Relaxed point defects in BaSr2V2O8 (R-3m)

Each is one defect in a periodic cell, named by the atoms that it adds and removes. Nearby atoms may have rearranged, and its site needn't be the most stable one. Unless it was free, the lattice is the bulk crystal's, which may come from another functional.

One O vacancy (Ba6O47Sr12V12, charge +2), relaxed in r2SCAN:
77
Lattice="-2.8253 -8.1559 6.829 -8.4759 1.6312 6.829 -8.4759 -1.6312 -6.829" pbc="T T T"
O -10.18 -2.142 -4.715
Sr -8.434 -1.552 -2.869
O -9.647 -3.752 -2.361
O -6.007 -1.702 -2.151
O -11.433 -1.637 -2.207
V -5.727 -3.308 -1.577
V -10.88 -3.046 -1.455
O -12.138 -4.151 -1.344
O -11.193 -6.606 -0.171
O -13.856 -1.598 -0.111
O -3.007 -1.619 -0.07
Ba -8.373 -5.126 -0.042
O -9.908 -2.461 -0.001
Ba -5.507 -0.024 -0.007
O -5.966 -3.313 0.114
O -7.671 -0.768 1.371
V -11.282 -6.529 1.521
V -8.935 -1.87 1.455
V -2.896 -1.655 1.636
V -14.086 -1.608 1.581
O -15.673 -1.108 2.041
O -11.034 -8.125 2.126
O -12.794 -5.911 2.082
O -10.031 -5.512 2.122
O -4.416 -5.401 2.098
O -7.137 -5.905 2.183
O -15.705 -5.629 2.182
O -8.394 -3.28 2.211
O -13.795 -3.212 2.152
O -2.459 -3.231 2.163
O -12.936 -0.512 2.233
O -4.451 -1.245 2.286
O -10.173 -1.171 2.358
Sr -14.122 -8.062 2.619
Sr -16.893 -3.33 2.595
Sr -5.881 -3.306 2.56
Sr -8.486 -8.104 2.66
Sr -11.376 -3.382 2.868
Sr -14.157 -4.958 4.171
Sr -8.508 -5.014 4.22
Sr -2.872 -4.811 4.158
Sr -11.406 0.041 4.233
Sr -5.461 0.018 4.269
O -6.89 -2.045 4.547
O -4.138 -7.032 4.643
O -17.284 -4.989 4.623
O -15.359 -2.764 4.597
O -12.595 -7.581 4.718
O -6.93 -7.439 4.655
O -15.494 -7.155 4.651
O -11.609 -4.957 4.704
O -5.867 -4.824 4.666
O -9.635 -2.784 4.713
O -8.887 -0.059 4.663
O -9.837 -7.16 4.754
O -12.62 -2.186 4.792
V -17.007 -6.57 5.243
V -5.637 -6.444 5.227
V -8.447 -1.636 5.192
V -11.353 -6.55 5.312
O -14.216 -4.95 6.706
O -8.512 -4.97 6.731
Ba -2.932 -8.145 6.805
Ba -5.833 -3.262 6.846
Ba -14.27 -7.948 6.872
O -5.643 -6.473 6.935
Ba -11.227 -3.307 6.856
O -8.341 -1.667 6.898
O -16.897 -6.487 6.954
O -11.436 -6.466 7.005
V -8.518 -4.999 8.439
V -14.105 -4.868 8.417
O -8.286 -6.618 9
O -13.831 -6.451 9.036
O -10.018 -4.41 9.022
Sr -11.292 -6.627 9.505
O -9.741 -6.043 11.564

One O vacancy (Ba6O47Sr12V12), relaxed in r2SCAN:
77
Lattice="-2.8253 -8.1559 6.829 -8.4759 1.6312 6.829 -8.4759 -1.6312 -6.829" pbc="T T T"
O -9.929 -2.502 -4.661
Sr -8.485 -1.614 -2.665
O -7.003 -4.177 -2.155
O -11.158 -1.66 -2.16
O -9.902 -4.157 -2.112
O -5.836 -1.669 -2.142
V -5.677 -3.27 -1.552
V -11.26 -3.26 -1.545
O -14.175 -1.606 -0.183
O -8.454 -1.638 -0.177
O -11.27 -6.479 -0.135
O -2.844 -1.711 -0.143
Ba -8.39 -5.001 0.021
Ba -14.09 -4.902 -0.023
Ba -11.321 -0.031 -0.011
O -5.661 -3.303 0.165
O -11.329 -3.224 0.166
V -8.479 -1.684 1.538
V -14.181 -1.608 1.531
V -11.281 -6.495 1.576
V -2.876 -1.622 1.567
O -8.285 -3.289 2.128
O -14.114 -3.22 2.132
O -9.966 -1.053 2.12
O -15.613 -0.874 2.129
O -4.251 -0.75 2.134
O -12.834 -0.726 2.139
O -11.332 -8.109 2.178
O -15.456 -5.825 2.159
O -6.984 -5.847 2.218
O -9.869 -5.711 2.171
O -12.64 -5.63 2.165
O -2.95 -3.217 2.193
O -7.186 -0.729 2.152
Sr -11.364 -3.261 2.639
Sr -14.124 -8.14 2.674
Sr -8.449 -8.143 2.686
Sr -5.643 -3.318 2.673
Sr -16.962 -3.227 2.654
Sr -5.63 -0.049 4.147
Sr -14.141 -4.872 4.177
Sr -8.526 -4.84 4.178
Sr -2.807 -4.834 4.188
Sr -11.331 -0.071 4.162
O -6.846 -7.62 4.632
O -5.45 -4.944 4.626
O -15.725 -7.535 4.677
O -12.726 -7.262 4.676
O -9.886 -7.239 4.653
O -16.833 -4.978 4.663
O -11.319 -4.859 4.701
O -9.809 -2.496 4.654
O -12.702 -2.336 4.661
O -7.044 -2.305 4.676
O -4.219 -2.341 4.67
O -8.657 0.044 4.661
V -17.024 -6.569 5.266
V -11.309 -6.478 5.262
V -8.492 -1.576 5.256
V -5.753 -6.489 5.354
O -14.132 -4.94 6.692
O -8.468 -4.808 6.668
Ba -8.515 -8.137 6.807
Ba -2.93 -8.113 6.844
Ba -11.273 -3.183 6.839
O -17 -6.522 6.982
O -11.268 -6.524 6.971
O -8.517 -1.578 6.969
O -5.575 -6.572 7.061
V -14.044 -4.963 8.41
V -8.456 -4.843 8.383
O -13.922 -6.578 8.979
O -8.636 -6.452 8.96
O -12.629 -4.167 8.974
O -9.756 -3.891 8.981
Sr -11.248 -6.544 9.433
O -10.066 -5.545 11.513

One O vacancy (Ba6O47Sr12V12, charge +1, atomic moments summing to 0.9 μB), loosely relaxed in r2SCAN:
77
Lattice="-2.8253 -8.1559 6.829 -8.4759 1.6312 6.829 -8.4759 -1.6312 -6.829" pbc="T T T"
O -9.774 -2.711 -4.626
Sr -8.436 -1.614 -2.636
O -10.034 -4.339 -2.051
O -7.166 -3.818 -2.107
O -10.951 -1.688 -2.125
O -5.447 -1.609 -2.112
V -11.279 -3.268 -1.531
V -5.666 -3.215 -1.517
O -11.372 -6.516 -0.098
O -14.148 -1.641 -0.11
O -8.485 -1.579 -0.102
O -2.774 -1.525 -0.102
Ba -8.411 -4.961 0.049
Ba -14.125 -4.769 0.023
Ba -0.062 -0.015 0
Ba -11.295 -0.153 0.055
O -11.343 -3.206 0.175
O -5.656 -3.189 0.194
V -11.352 -6.501 1.605
V -8.463 -1.659 1.603
V -14.178 -1.603 1.598
V -2.825 -1.587 1.606
O -15.398 -6.062 2.099
O -15.402 -0.516 2.139
O -4.031 -0.475 2.144
O -11.735 -8.096 2.152
O -9.809 -5.991 2.182
O -12.553 -5.408 2.169
O -8.691 -3.28 2.152
O -14.49 -3.192 2.186
O -3.136 -3.187 2.17
O -12.653 -1.079 2.19
O -6.952 -1.067 2.184
O -9.741 -0.69 2.228
O -6.781 -5.629 2.488
Sr -8.485 -8.132 2.704
Sr -16.992 -3.255 2.708
Sr -5.669 -3.275 2.714
Sr -11.279 -3.221 2.692
Sr -14.161 -8.138 2.892
V -5.653 -6.415 4.066
Sr -14.116 -4.791 4.136
Sr -8.604 -4.876 4.234
Sr -2.758 -4.874 4.232
Sr -11.338 -0.069 4.229
Sr -5.701 -0.023 4.198
O -4.501 -7.559 4.632
O -7.148 -7.013 4.669
O -16.653 -4.967 4.651
O -11.141 -4.891 4.728
O -7.242 -2.681 4.721
O -12.845 -2.537 4.706
O -4.324 -2.169 4.686
O -8.253 -0.052 4.726
O -15.736 -7.641 4.77
O -10.134 -7.491 4.765
O -12.912 -7.031 4.756
O -5.326 -4.939 4.823
O -10.005 -2.263 4.763
V -16.931 -6.529 5.313
V -11.399 -6.472 5.345
V -8.493 -1.656 5.319
O -14.132 -4.586 6.58
O -8.535 -5.023 6.722
Ba -8.521 -8.141 6.841
Ba -11.383 -3.267 6.909
O -16.87 -6.396 7.018
O -8.462 -1.654 7.022
O -11.465 -6.415 7.06
V -14.141 -5.019 8.239
V -8.501 -4.928 8.425
O -14.407 -6.564 9.028
O -8.798 -6.5 9.047
O -9.726 -3.856 8.998
O -12.773 -4.384 9.312
Sr -11.328 -6.559 9.562
O -10.002 -5.447 11.609

One interstitial Cu atom (Ba4CuO32Sr8V8, net moment 1 μB), relaxed in r2SCAN with the lattice free:
53
Lattice="5.7054 3.302 -6.8376 -0.0138 6.5825 6.8154 0.0395 -0.0679 20.5125" pbc="T T T"
Sr 5.613 3.262 -2.725
O 3.04 3.23 -2.128
V 2.795 1.627 -1.568
O 5.637 3.234 -0.156
V 5.659 3.302 1.538
O 1.452 3.716 2.136
O 4.407 4.339 2.099
O 4.572 8.546 2.193
Sr 2.87 1.64 2.7
Sr 2.787 4.938 4.096
O 4.016 7.179 4.639
O 1.218 2.157 4.668
O 4.16 2.817 4.667
O 0.244 4.81 4.673
V 0.006 3.211 5.275
V 5.687 3.294 5.28
O 2.886 4.964 6.689
Ba 0.122 6.403 6.846
Ba 5.447 6.656 6.802
O 2.834 8.154 6.949
O 0.134 3.246 6.963
V 2.925 4.907 8.39
O 4.463 5.441 8.938
O 2.687 3.302 8.961
O 1.71 5.961 8.977
O 5.395 8.297 8.963
Sr 0.159 3.153 9.521
O 3.275 6.563 11.437
O 4.125 3.895 11.508
O 1.357 4.468 11.459
O 0.347 1.606 11.63
V 2.895 4.99 11.997
Ba 2.879 8.189 13.628
O 2.804 5.201 13.754
O 5.608 9.76 13.782
Cu 2.696 3.369 13.882
V 5.682 6.435 15.196
O 1.823 2.821 15.733
O 5.349 4.828 15.721
O 1.435 7.21 15.776
O 4.419 7.45 15.8
Sr 5.62 9.745 16.305
Sr 2.828 5.053 16.396
Sr 0.128 3.217 17.751
Sr 2.906 8.155 17.941
O 1.32 0.997 18.376
O 1.222 5.539 18.354
O 4.199 5.899 18.44
O 0.049 3.23 20.342
O 3.027 8.148 20.405
Ba 2.751 4.844 20.529
V 2.997 8.012 22.262
O 2.35 6.443 22.672

N in place of one O atom (Ba6NO47Sr12V12, charge -1), relaxed in r2SCAN:
78
Lattice="-2.8253 -8.1559 6.829 -8.4759 1.6312 6.829 -8.4759 -1.6312 -6.829" pbc="T T T"
O -10.05 -2.226 -4.687
Sr -8.479 -1.634 -2.644
O -9.802 -3.83 -2.161
O -11.603 -1.676 -2.156
O -5.93 -1.667 -2.16
V -11.325 -3.276 -1.579
V -5.632 -3.259 -1.577
O -11.347 -6.524 -0.161
O -2.78 -1.652 -0.161
O -14.173 -1.649 -0.156
N -8.478 -1.639 -0.084
Ba -14.12 -4.899 0.001
Ba -8.476 -4.778 0.023
Ba -11.185 -0.073 0.02
Ba -5.759 -0.032 0.019
O -11.361 -3.298 0.128
O -5.576 -3.275 0.129
V -11.317 -6.523 1.549
V -2.812 -1.634 1.545
V -14.132 -1.63 1.551
V -8.47 -1.64 1.602
O -11.018 -8.114 2.139
O -12.845 -5.993 2.145
O -7.194 -6.026 2.121
O -10.088 -5.467 2.127
O -13.829 -3.221 2.143
O -2.537 -3.229 2.14
O -4.333 -1.069 2.119
O -12.9 -0.569 2.114
O -15.723 -5.455 2.155
O -4.44 -5.455 2.16
O -8.152 -3.28 2.192
O -15.65 -1.081 2.155
O -10.043 -1.085 2.198
O -7.201 -0.549 2.191
Sr -14.129 -8.175 2.673
Sr -8.485 -8.162 2.666
Sr -16.956 -3.253 2.686
Sr -11.28 -3.238 2.664
Sr -5.668 -3.234 2.661
Sr -8.458 -4.876 4.137
Sr -2.831 -4.906 4.148
Sr -11.279 0.007 4.138
Sr -5.671 0 4.144
Sr -14.134 -4.902 4.153
O -12.533 -7.552 4.664
O -6.891 -7.585 4.697
O -15.416 -7.065 4.719
O -4.132 -7.091 4.678
O -9.773 -7.042 4.661
O -17.239 -4.925 4.701
O -11.603 -4.91 4.658
O -5.939 -4.944 4.685
O -15.35 -2.68 4.682
O -9.712 -2.685 4.727
O -4.085 -2.683 4.653
O -12.588 -2.167 4.651
O -6.951 -2.192 4.714
O -8.75 -0.04 4.715
V -11.299 -6.499 5.244
V -16.952 -6.523 5.282
V -5.654 -6.539 5.275
V -8.472 -1.636 5.298
O -14.081 -4.864 6.675
O -8.45 -4.874 6.681
Ba -19.76 -8.149 6.827
Ba -11.336 -3.265 6.828
O -17.022 -6.55 6.986
O -11.288 -6.47 6.953
O -5.624 -6.528 6.984
O -8.46 -1.63 7.007
V -14.125 -4.894 8.383
V -8.471 -4.882 8.387
O -13.808 -6.485 8.956
O -8.164 -6.47 8.969
O -10.009 -4.352 8.962
Sr -11.284 -6.56 9.492
O -9.708 -5.932 11.493

N in place of one O atom (Ba6NO47Sr12V12, charge +1), loosely relaxed in r2SCAN:
78
Lattice="-2.8253 -8.1559 6.829 -8.4759 1.6312 6.829 -8.4759 -1.6312 -6.829" pbc="T T T"
O -9.803 -2.777 -4.718
Sr -8.524 -1.662 -2.685
O -10.044 -4.303 -2.164
O -7.183 -3.796 -2.151
O -11.068 -1.686 -2.194
O -5.332 -1.693 -2.182
V -11.295 -3.279 -1.575
V -5.657 -3.265 -1.561
O -2.847 -1.711 -0.181
O -11.323 -6.522 -0.136
O -14.092 -1.723 -0.118
O -8.572 -1.642 -0.148
Ba -11.331 -9.694 -0.005
Ba -14.162 -4.776 0.016
Ba -8.506 -4.813 0.01
Ba -11.317 -0.115 -0.006
Ba -5.573 -0.044 -0.05
O -11.256 -3.254 0.135
O -5.74 -3.189 0.146
V -2.835 -1.735 1.53
V -11.331 -6.491 1.573
V -14.136 -1.649 1.595
V -8.502 -1.592 1.554
O -9.813 -5.91 2.149
O -12.573 -5.453 2.148
O -6.853 -5.468 2.127
O -3.145 -3.346 2.112
O -7.005 -0.935 2.12
O -4.091 -0.725 2.135
O -15.393 -0.587 2.116
O -9.74 -0.556 2.148
O -11.598 -8.089 2.171
O -15.398 -5.918 2.169
O -14.444 -3.222 2.208
O -8.705 -3.183 2.174
O -12.595 -1.159 2.178
Sr -14.166 -8.198 2.63
Sr -5.688 -3.126 2.65
Sr -8.637 -8.153 2.695
Sr -16.938 -3.302 2.692
Sr -11.294 -3.296 2.692
N -4.389 -7.176 4.127
Sr -11.31 -0.003 4.104
Sr -14.096 -4.922 4.208
Sr -2.785 -4.89 4.215
Sr -8.45 -4.815 4.157
Sr -5.599 -0.021 4.229
O -7.238 -7.017 4.609
O -10.092 -7.654 4.717
O -15.671 -7.566 4.714
O -12.824 -7.089 4.745
O -10.981 -4.975 4.672
O -16.628 -4.919 4.747
O -5.565 -4.775 4.691
O -12.902 -2.729 4.749
O -7.204 -2.511 4.657
O -9.993 -2.208 4.679
O -4.335 -2.217 4.688
O -8.283 0.037 4.754
V -5.71 -6.411 5.15
V -11.279 -6.555 5.296
V -16.923 -6.532 5.293
V -8.501 -1.584 5.29
O -8.364 -4.848 6.675
O -5.481 -6.741 6.813
Ba -11.223 -3.323 6.801
O -13.783 -4.861 6.895
O -16.998 -6.563 6.992
O -11.194 -6.482 7.003
O -8.491 -1.696 6.994
V -8.402 -4.898 8.382
V -14.182 -5.017 8.522
O -14.72 -6.578 8.867
O -8.512 -6.524 8.944
O -9.733 -3.975 8.986
Sr -10.994 -6.689 9.472
O -12.715 -4.885 9.653
O -9.944 -5.476 11.503

N in place of one O atom (Ba6NO47Sr12V12, charge +3), loosely relaxed in r2SCAN:
78
Lattice="-2.8253 -8.1559 6.829 -8.4759 1.6312 6.829 -8.4759 -1.6312 -6.829" pbc="T T T"
O -9.874 -2.459 -4.656
Sr -8.479 -1.704 -2.646
O -7.074 -4.014 -2.219
O -5.625 -1.623 -2.205
O -9.927 -4.289 -2.072
O -11.128 -1.733 -2.069
V -5.658 -3.238 -1.635
V -11.273 -3.365 -1.542
O -12.048 -6.687 -0.321
O -8.415 -1.624 -0.185
O -2.742 -1.641 -0.162
O -14.2 -1.642 -0.138
Ba -8.231 -5.019 -0.038
Ba -14.151 -4.563 -0.027
Ba -5.78 -0.138 -0.03
O -5.63 -3.278 0.083
O -11.481 -3.451 0.155
V -11.484 -6.498 1.502
V -8.47 -1.718 1.524
V -2.784 -1.626 1.543
V -14.141 -1.566 1.579
O -10.023 -5.726 1.857
O -15.439 -5.866 2.132
O -8.25 -3.341 2.061
O -2.735 -3.248 2.117
O -9.961 -1.117 2.097
O -4.208 -0.837 2.118
O -12.74 -0.742 2.11
O -11.447 -8.046 2.16
O -7.131 -6.069 2.24
O -12.691 -5.587 2.234
O -14.183 -3.169 2.204
O -7.175 -0.764 2.151
O -15.498 -0.698 2.167
O -4.308 -5.614 2.282
Sr -8.583 -8.174 2.572
Sr -16.944 -3.308 2.59
Sr -11.397 -3.232 2.607
Sr -5.64 -3.203 2.593
Sr -14.13 -8.251 2.877
Sr -8.671 -4.814 3.993
Sr -2.763 -4.809 4.057
Sr -14.128 -4.88 4.22
Sr -5.588 -0.095 4.154
Sr -11.342 -0.046 4.16
O -9.862 -7.282 4.547
O -16.82 -4.99 4.551
O -11.239 -4.89 4.644
O -5.954 -4.769 4.559
O -12.751 -2.436 4.603
O -4.206 -2.427 4.589
O -7.047 -2.219 4.593
O -8.737 0.033 4.599
O -15.77 -7.579 4.734
O -12.729 -7.237 4.694
O -9.818 -2.565 4.67
O -6.665 -7.46 4.878
V -17.084 -6.563 5.186
V -11.254 -6.505 5.209
V -8.514 -1.582 5.195
V -6.222 -6.033 5.621
N -4.378 -6.257 6.363
O -7.823 -5.379 6.47
Ba -14.082 -8.145 6.832
O -14.087 -4.933 6.796
Ba -11.461 -3.211 6.803
Ba -8.382 1.413 6.825
O -11.122 -6.537 6.914
O -17.203 -6.444 6.89
O -8.392 -1.575 6.911
O -5.411 -6.19 7.299
V -8.265 -5.024 8.231
V -14.069 -4.973 8.522
O -9.655 -4.11 8.573
O -8.448 -6.531 8.982
O -13.756 -6.567 9.079
Sr -11.158 -6.61 9.36
O -10.133 -5.495 11.4

N in place of one O atom (Ba6NO47Sr12V12, atomic moments summing to 0.7 μB), relaxed in r2SCAN:
78
Lattice="-2.8253 -8.1559 6.829 -8.4759 1.6312 6.829 -8.4759 -1.6312 -6.829" pbc="T T T"
O -10.067 -2.206 -4.704
Sr -8.489 -1.632 -2.735
O -9.786 -3.829 -2.185
O -11.571 -1.661 -2.164
O -5.966 -1.655 -2.125
V -11.284 -3.251 -1.568
V -5.664 -3.257 -1.561
O -11.325 -6.505 -0.157
O -14.11 -1.637 -0.151
O -2.849 -1.626 -0.152
N -8.614 -1.729 -0.137
Ba -8.469 -4.859 0.008
Ba -11.269 -0.018 0.009
O -5.662 -3.284 0.149
O -11.223 -3.224 0.144
V -11.308 -6.521 1.55
V -8.508 -1.664 1.645
V -14.12 -1.628 1.558
V -2.83 -1.626 1.557
O -11.025 -8.12 2.124
O -12.826 -5.963 2.145
O -7.174 -5.999 2.138
O -10.065 -5.489 2.141
O -13.83 -3.223 2.143
O -2.543 -3.221 2.139
O -15.651 -1.086 2.133
O -4.351 -1.074 2.147
O -12.898 -0.568 2.146
O -7.239 -0.597 2.091
O -15.707 -5.481 2.153
O -4.414 -5.477 2.155
O -8.19 -3.27 2.214
O -10.045 -1.131 2.215
Sr -8.487 -8.151 2.663
Sr -14.126 -8.141 2.672
Sr -16.947 -3.27 2.669
Sr -11.314 -3.29 2.689
Sr -5.652 -3.26 2.672
Sr -14.13 -4.898 4.168
Sr -8.472 -4.9 4.157
Sr -2.818 -4.872 4.159
Sr -11.306 -0.001 4.15
Sr -5.636 -0.001 4.161
O -12.535 -7.558 4.667
O -6.875 -7.56 4.658
O -15.418 -7.075 4.699
O -9.77 -7.072 4.681
O -4.11 -7.059 4.687
O -17.233 -4.931 4.692
O -11.585 -4.925 4.69
O -5.929 -4.92 4.682
O -15.362 -2.681 4.672
O -9.712 -2.684 4.71
O -4.065 -2.656 4.704
O -12.612 -2.165 4.684
O -6.947 -2.168 4.682
O -8.762 -0.037 4.67
V -16.948 -6.527 5.274
V -11.296 -6.524 5.264
V -5.64 -6.517 5.257
V -8.474 -1.628 5.27
O -14.101 -4.893 6.684
O -8.451 -4.905 6.688
Ba -8.408 -8.108 6.82
Ba -11.324 -3.256 6.83
Ba -5.659 -3.259 6.828
Ba -8.462 1.627 6.815
O -16.977 -6.54 6.98
O -11.294 -6.532 6.972
O -5.676 -6.535 6.967
O -8.461 -1.612 6.979
V -14.118 -4.9 8.393
V -8.473 -4.889 8.396
O -13.809 -6.494 8.971
O -8.197 -6.484 8.987
O -9.997 -4.327 8.966
Sr -11.286 -6.509 9.502
O -9.703 -5.944 11.503

N in place of one O atom (Ba6NO47Sr12V12, charge +2, atomic moments summing to 0.7 μB), loosely relaxed in r2SCAN:
78
Lattice="-2.8253 -8.1559 6.829 -8.4759 1.6312 6.829 -8.4759 -1.6312 -6.829" pbc="T T T"
O -10.04 -2.243 -4.645
Sr -8.571 -1.658 -2.647
O -6.038 -1.713 -2.209
O -9.768 -3.968 -2.07
O -11.399 -1.683 -2.124
V -5.687 -3.293 -1.635
V -11.261 -3.296 -1.539
O -11.34 -6.529 -0.178
O -14.109 -1.608 -0.164
O -2.72 -1.741 -0.134
O -8.495 -1.631 -0.12
Ba -8.354 -5.037 0.025
Ba -14.034 -4.63 0.004
Ba -5.92 -0.273 0.024
O -5.646 -3.268 0.082
O -11.434 -3.308 0.16
V -11.334 -6.488 1.53
V -14.171 -1.536 1.546
V -8.55 -1.721 1.59
V -2.792 -1.637 1.569
O -15.537 -5.741 2.097
O -10.014 -5.54 2.1
O -8.182 -3.318 2.111
O -10.092 -1.222 2.149
O -4.352 -1.111 2.105
O -15.693 -0.942 2.081
O -12.929 -0.505 2.137
O -11.192 -8.078 2.174
O -12.772 -5.771 2.152
O -4.339 -5.46 2.15
O -2.466 -3.223 2.162
O -13.999 -3.135 2.177
O -7.318 -0.684 2.211
O -7.094 -6.063 2.311
Sr -16.837 -3.267 2.598
Sr -5.649 -3.229 2.613
Sr -8.604 -8.159 2.662
Sr -11.436 -3.327 2.651
Sr -14.049 -8.137 2.776
Sr -8.66 -4.819 4.057
Sr -2.606 -4.753 4.122
Sr -11.279 -0.074 4.146
Sr -14.153 -4.985 4.242
Sr -5.533 -0.033 4.161
O -9.796 -7.118 4.647
O -17.01 -4.955 4.589
O -4.067 -2.609 4.629
O -12.634 -2.192 4.609
O -6.937 -2.157 4.628
O -12.62 -7.431 4.714
O -15.603 -7.339 4.702
O -11.459 -4.883 4.746
O -5.94 -4.847 4.689
O -15.372 -2.748 4.662
O -9.698 -2.607 4.7
O -8.755 0.045 4.706
N -4.923 -5.721 4.753
O -6.882 -7.704 4.916
V -17.032 -6.544 5.239
V -8.432 -1.574 5.249
V -11.275 -6.51 5.276
V -6.327 -6.395 5.798
O -7.84 -5.389 6.471
Ba -2.929 -8.067 6.83
O -14.153 -5.017 6.798
Ba -11.387 -3.093 6.803
Ba -14.123 -8.144 6.872
O -17.08 -6.461 6.944
O -11.178 -6.618 6.972
O -8.325 -1.681 6.952
O -5.506 -6.817 7.187
V -8.275 -5.062 8.22
V -14.046 -4.944 8.514
O -9.771 -4.346 8.556
O -8.28 -6.579 8.98
O -13.634 -6.498 9.14
Sr -11.122 -6.539 9.403
O -10.003 -5.643 11.453

One Sr vacancy (Ba6O48Sr11V12), relaxed in r2SCAN:
77
Lattice="-2.8253 -8.1559 6.829 -11.3012 -6.5247 13.658 -8.4759 -1.6312 -6.829" pbc="T T T"
O -6.929 -4.048 -2.155
O -5.322 -1.674 -2.167
O -10.032 -4.261 -2.112
V -5.547 -3.262 -1.561
O -2.915 -1.655 -0.209
O -11.338 -6.71 -0.002
Ba -14.092 -4.978 0.036
Ba -8.34 -4.637 -0.022
O -5.647 -3.186 0.14
V -2.913 -1.599 1.482
V -11.153 -6.409 1.631
O -12.805 -10.61 2.026
O -9.635 -5.868 2.072
O -6.763 -5.377 2.133
O -3.023 -3.19 2.117
O -15.298 -6.116 2.177
O -12.376 -5.399 2.182
Sr -8.456 -8.406 2.635
O -11.273 -7.995 2.624
Sr -5.596 -3.194 2.677
Sr -14.091 -8.319 2.758
O -10.632 -7.875 3.925
Sr -2.761 -4.825 4.135
Sr -8.322 -4.777 4.188
O -14.178 -9.837 4.725
O -15.825 -7.558 4.676
O -4.526 -7.609 4.662
O -13.069 -6.838 4.686
O -10.903 -5.06 4.658
O -5.456 -4.989 4.702
O -4.267 -2.397 4.733
O -7.313 -7.057 4.772
V -11.452 -6.608 5.047
V -14.134 -11.439 5.304
V -5.73 -6.572 5.293
O -16.856 -9.946 6.617
O -11.155 -6.901 6.66
O -8.426 -4.698 6.729
O -11.225 -9.878 6.811
Ba -8.612 -8.294 6.832
Ba -14.199 -8.185 6.815
Ba -2.883 -8.118 6.795
O -14.084 -11.459 7.011
O -5.586 -6.57 6.991
V -16.952 -9.876 8.305
V -8.402 -4.836 8.432
V -11.319 -9.779 8.469
O -18.269 -8.924 8.796
O -17.186 -11.446 8.934
O -15.507 -9.184 8.948
O -7.062 -8.839 8.911
O -8.833 -6.438 8.89
O -12.618 -8.748 8.958
O -11.557 -11.367 9.074
O -9.831 -9.156 9.056
Sr -14.1 -11.333 9.533
Sr -11.285 -6.566 9.513
Sr -19.81 -10.933 9.577
Sr -17.165 -12.916 10.987
Sr -14.107 -8.192 10.972
Sr -8.437 -8.201 11.003
O -12.714 -10.37 11.542
O -11.051 -8.129 11.54
O -15.529 -10.761 11.581
O -9.953 -10.697 11.604
O -19.602 -13.086 11.68
V -19.875 -14.707 12.136
V -11.253 -9.716 12.153
O -16.923 -13.027 13.526
Ba -13.95 -11.381 13.692
O -19.901 -14.886 13.829
O -11.352 -9.635 13.841
V -16.902 -13.02 15.217
O -17.261 -14.603 15.78
O -15.321 -12.561 15.753
O -12.374 -11.881 15.872
O -12.925 -13.565 18.331

One O vacancy (Ba6O47Sr12V12, charge +2), loosely relaxed in HSE06:
77
Lattice="-2.8253 -8.1559 6.829 -8.4759 1.6312 6.829 -8.4759 -1.6312 -6.829" pbc="T T T"
O -10.19 -2.149 -4.728
Sr -8.427 -1.546 -2.898
O -9.651 -3.743 -2.352
O -11.422 -1.644 -2.198
O -6.015 -1.712 -2.139
V -5.736 -3.308 -1.573
V -10.872 -3.041 -1.454
O -12.119 -4.138 -1.334
O -11.198 -6.601 -0.161
O -13.854 -1.602 -0.098
O -3.007 -1.621 -0.057
Ba -8.362 -5.14 -0.04
O -9.906 -2.458 -0.004
Ba -5.511 -0.023 -0.018
O -5.967 -3.31 0.104
O -7.691 -0.782 1.356
V -11.285 -6.53 1.517
V -8.941 -1.875 1.457
V -2.9 -1.655 1.634
V -14.078 -1.607 1.579
O -15.659 -1.114 2.023
O -11.034 -8.115 2.115
O -12.788 -5.915 2.069
O -10.045 -5.51 2.106
O -4.429 -5.406 2.088
O -13.787 -3.202 2.144
O -7.137 -5.913 2.174
O -15.711 -5.629 2.17
O -8.404 -3.275 2.199
O -2.463 -3.223 2.153
O -12.936 -0.519 2.225
O -4.448 -1.252 2.279
O -10.17 -1.181 2.346
Sr -14.117 -8.059 2.616
Sr -16.892 -3.326 2.597
Sr -5.892 -3.314 2.551
Sr -8.486 -8.109 2.657
Sr -11.381 -3.386 2.902
Sr -14.155 -4.955 4.175
Sr -8.514 -5.018 4.223
Sr -2.866 -4.82 4.157
Sr -11.407 0.038 4.233
Sr -5.448 0.025 4.281
O -17.282 -5.001 4.636
O -15.358 -2.758 4.605
O -6.892 -2.037 4.554
O -12.584 -7.582 4.729
O -6.923 -7.438 4.668
O -15.497 -7.15 4.659
O -4.151 -7.025 4.659
O -11.61 -4.969 4.715
O -5.866 -4.827 4.678
O -9.622 -2.775 4.731
O -8.882 -0.068 4.67
O -9.844 -7.156 4.763
O -12.633 -2.179 4.814
V -17.003 -6.575 5.244
V -5.642 -6.441 5.231
V -8.441 -1.632 5.196
V -11.352 -6.552 5.314
O -8.505 -4.969 6.744
O -14.212 -4.948 6.719
Ba -2.928 -8.135 6.804
Ba -5.824 -3.26 6.85
Ba -14.283 -7.935 6.866
O -16.904 -6.491 6.939
O -5.646 -6.47 6.924
Ba -11.231 -3.318 6.855
O -8.336 -1.662 6.887
O -11.435 -6.476 6.992
V -8.513 -4.998 8.436
V -14.111 -4.866 8.415
O -8.287 -6.612 8.988
O -13.836 -6.441 9.023
O -10.005 -4.414 9.005
Sr -11.301 -6.614 9.506
O -9.731 -6.04 11.572
